Relaxed structures: Pa-3 SrN2O6(110) on P63mc CdSe(11-20)

2 cells of SrN2O6(110) on 3 of CdSe(11-20), with [001] along [1-100]; the film is strained by −2.4% and −2.7% in the plane and +2.9% along its normal. The learned potential PET-MAD placed the film on the substrate, for up to three pairs of terminations. DFT then relaxed up to 6 Å on each side of the interface, with the rest of the substrate held and the rest of the film rigid, and the same atoms of each slab alone.

The strained slab of Pa-3 SrN2O6(110) alone (56 N, 168 O and 28 Sr atoms), relaxed in r2SCAN+rVV10:
252
Lattice="0 7.4971 0 -21.146 0 0 0 0 34.56" pbc="T T F"
O -18.945 0.154 6.934
O -8.379 0.205 6.917
O -21.126 0.238 7.006
O -10.558 0.294 6.985
N -19.994 0.474 7.482
N -9.428 0.509 7.471
O -16.066 6.38 7.982
O -5.511 6.366 7.985
O -17.82 3.27 8.188
O -7.267 3.264 8.187
O -19.951 1.078 8.62
O -9.377 1.071 8.628
O -14.498 1.33 8.872
O -3.922 1.328 8.871
O -14.952 4.839 9.044
O -4.393 4.831 9.044
N -15.653 5.864 9.03
N -5.095 5.854 9.033
Sr -17.386 0.857 9.094
Sr -6.815 0.855 9.093
Sr -11.843 0.963 9.148
Sr -1.269 0.959 9.149
N -18.404 3.699 9.2
N -7.845 3.691 9.199
O -18.932 4.824 9.243
O -8.378 4.816 9.237
N -14.549 2.181 9.798
N -3.975 2.18 9.794
O -13.482 2.719 10.203
O -2.906 2.716 10.2
O -18.464 2.961 10.236
O -7.892 2.957 10.24
O -10.836 6.266 10.199
O -0.253 6.261 10.195
O -15.95 6.409 10.156
O -5.379 6.406 10.156
O -15.628 2.482 10.324
O -5.058 2.475 10.322
O -12.992 6.432 10.287
O -2.42 6.423 10.285
O -10.631 2.667 10.666
O -0.071 2.675 10.664
N -11.929 5.872 10.667
N -1.351 5.871 10.656
O -18.798 6.998 10.871
O -8.225 6.994 10.869
O -11.967 4.944 11.495
O -1.395 4.945 11.482
Sr -14.583 4.73 11.731
Sr -4.011 4.726 11.728
O -11.588 1.106 11.83
O -1.028 1.113 11.829
N -10.916 2.164 11.779
N -0.359 2.174 11.778
Sr -19.765 4.742 11.785
Sr -9.193 4.741 11.785
O -17.509 0.917 11.88
O -6.939 0.916 11.881
N -18.258 7.423 11.923
N -7.684 7.418 11.921
O -17.124 4.53 12.131
O -6.551 4.526 12.13
O -21.121 2.723 12.827
O -10.535 2.714 12.829
N -17.14 3.54 12.903
N -6.565 3.535 12.903
O -18.48 6.834 13.005
O -7.908 6.833 13.005
O -15.536 6.899 13.002
O -4.96 6.898 12.993
O -16.077 2.945 13.174
O -5.501 2.942 13.171
O -13.383 6.894 13.184
O -2.812 6.896 13.175
O -18.221 3.144 13.392
O -7.647 3.144 13.389
O -13.227 3.036 13.481
O -2.649 3.038 13.481
O -10.592 6.367 13.543
O -0.019 6.367 13.543
N -14.5 7.332 13.536
N -3.927 7.332 13.536
O -14.589 0.671 14.474
O -4.016 0.671 14.474
Sr -17.171 0.942 14.599
Sr -11.887 0.941 14.604
Sr -6.598 0.942 14.599
Sr -1.315 0.941 14.604
N -13.597 3.517 14.584
N -3.024 3.517 14.584
O -14.382 4.49 14.613
O -3.809 4.49 14.613
O -19.967 4.89 14.591
O -9.394 4.89 14.591
N -20.753 5.863 14.615
N -10.18 5.863 14.615
O -19.751 1.216 14.726
O -9.178 1.216 14.726
O -16.222 6.048 15.624
O -5.649 6.048 15.624
N -19.846 2.054 15.662
N -9.273 2.054 15.662
O -13.181 3.013 15.655
O -2.608 3.013 15.655
O -21.137 6.326 15.718
O -10.564 6.326 15.718
O -20.92 2.656 15.889
O -10.347 2.656 15.889
O -18.287 6.519 16.053
O -7.714 6.519 16.053
O -15.951 2.637 16.253
O -5.378 2.637 16.253
N -17.248 5.865 16.304
N -6.675 5.865 16.304
O -18.85 2.28 16.375
O -8.277 2.28 16.375
O -13.176 6.665 16.353
O -2.603 6.665 16.353
O -17.205 5.011 17.227
O -6.632 5.011 17.227
O -16.551 0.945 17.43
O -12.513 0.935 17.359
O -5.978 0.945 17.43
O -1.94 0.935 17.359
N -16.123 2.1 17.373
N -5.55 2.1 17.373
Sr -19.817 4.692 17.395
Sr -14.532 4.688 17.395
Sr -9.244 4.692 17.395
Sr -3.959 4.688 17.395
N -12.936 7.274 17.418
N -2.363 7.274 17.418
O -11.853 4.362 17.567
O -1.28 4.362 17.567
O -15.883 2.709 18.438
O -5.311 2.709 18.438
O -20.786 7.11 18.415
O -10.213 7.11 18.415
N -11.816 3.51 18.491
N -1.243 3.51 18.491
O -13.104 6.739 18.538
O -2.531 6.739 18.538
O -10.773 2.858 18.735
O -0.2 2.858 18.735
O -18.717 6.723 18.896
O -8.144 6.723 18.896
O -18.499 3.052 19.072
O -7.926 3.052 19.072
O -15.879 6.367 19.134
O -5.306 6.367 19.134
N -19.786 7.332 19.126
N -9.213 7.332 19.126
O -12.84 3.329 19.173
O -2.267 3.329 19.173
O -19.875 0.671 20.065
O -9.302 0.671 20.065
Sr -17.174 0.941 20.195
Sr -11.885 0.942 20.19
Sr -6.601 0.941 20.195
Sr -1.312 0.942 20.19
N -18.883 3.517 20.174
N -8.31 3.517 20.174
O -19.669 4.49 20.204
O -9.096 4.49 20.204
O -14.681 4.89 20.181
O -4.108 4.89 20.181
N -15.466 5.863 20.205
N -4.893 5.863 20.205
O -14.464 1.216 20.316
O -3.891 1.216 20.316
O -18.468 3.013 21.245
O -7.895 3.013 21.245
N -14.56 2.054 21.253
N -3.987 2.054 21.253
O -15.85 6.326 21.309
O -5.277 6.326 21.309
O -10.891 6.25 21.433
O -0.318 6.25 21.433
O -15.676 2.484 21.61
O -5.103 2.484 21.61
O -13.031 6.477 21.671
O -2.458 6.477 21.671
O -13.527 2.498 21.792
O -2.954 2.498 21.792
O -10.596 2.522 21.895
O -0.023 2.522 21.895
N -11.979 5.861 21.917
N -1.406 5.861 21.917
O -18.549 6.637 21.914
O -7.976 6.637 21.914
O -12 4.853 22.663
O -1.427 4.853 22.663
O -17.484 0.734 22.913
O -6.911 0.734 22.913
O -11.581 0.975 23.033
O -1.008 0.975 23.033
N -10.896 2.007 22.993
N -0.323 2.007 22.993
Sr -19.929 4.663 23.022
Sr -9.356 4.663 23.022
N -18.191 7.198 22.959
N -7.618 7.198 22.959
Sr -14.533 4.633 23.095
Sr -3.96 4.633 23.095
O -17.16 4.427 23.308
O -6.587 4.427 23.308
O -21.081 2.556 24.053
O -10.508 2.556 24.053
N -17.22 3.466 24.086
N -6.647 3.466 24.086
O -18.551 6.741 24.073
O -7.978 6.741 24.073
O -16.162 2.929 24.5
O -5.588 2.929 24.5
O -18.323 3.028 24.462
O -7.749 3.028 24.462
O -13.558 6.87 24.531
O -2.985 6.87 24.531
O -10.707 6.319 24.639
O -0.135 6.319 24.639
O -15.704 6.623 24.614
O -5.131 6.623 24.614
O -13.275 2.881 24.691
O -2.702 2.881 24.691
N -14.641 7.146 25.051
N -4.069 7.146 25.051
Sr -17.329 0.898 25.619
Sr -6.756 0.898 25.619
O -20.215 4.794 25.747
O -9.642 4.794 25.747
N -21.019 5.736 25.748
N -10.446 5.736 25.748
Sr -11.798 0.942 25.759
Sr -1.225 0.942 25.759
N -13.512 3.457 25.812
N -2.939 3.457 25.812
O -14.172 4.503 25.793
O -3.599 4.503 25.793
O -14.708 0.44 26.021
O -4.135 0.44 26.021
O -19.779 0.903 26.127
O -9.206 0.903 26.127
O -10.988 6.151 26.783
O -0.415 6.151 26.783
O -13.086 2.942 26.853
O -2.513 2.942 26.853
N -19.708 1.51 27.261
N -9.135 1.51 27.261
O -18.581 1.728 27.749
O -8.008 1.728 27.749
O -20.749 1.845 27.81
O -10.176 1.845 27.81
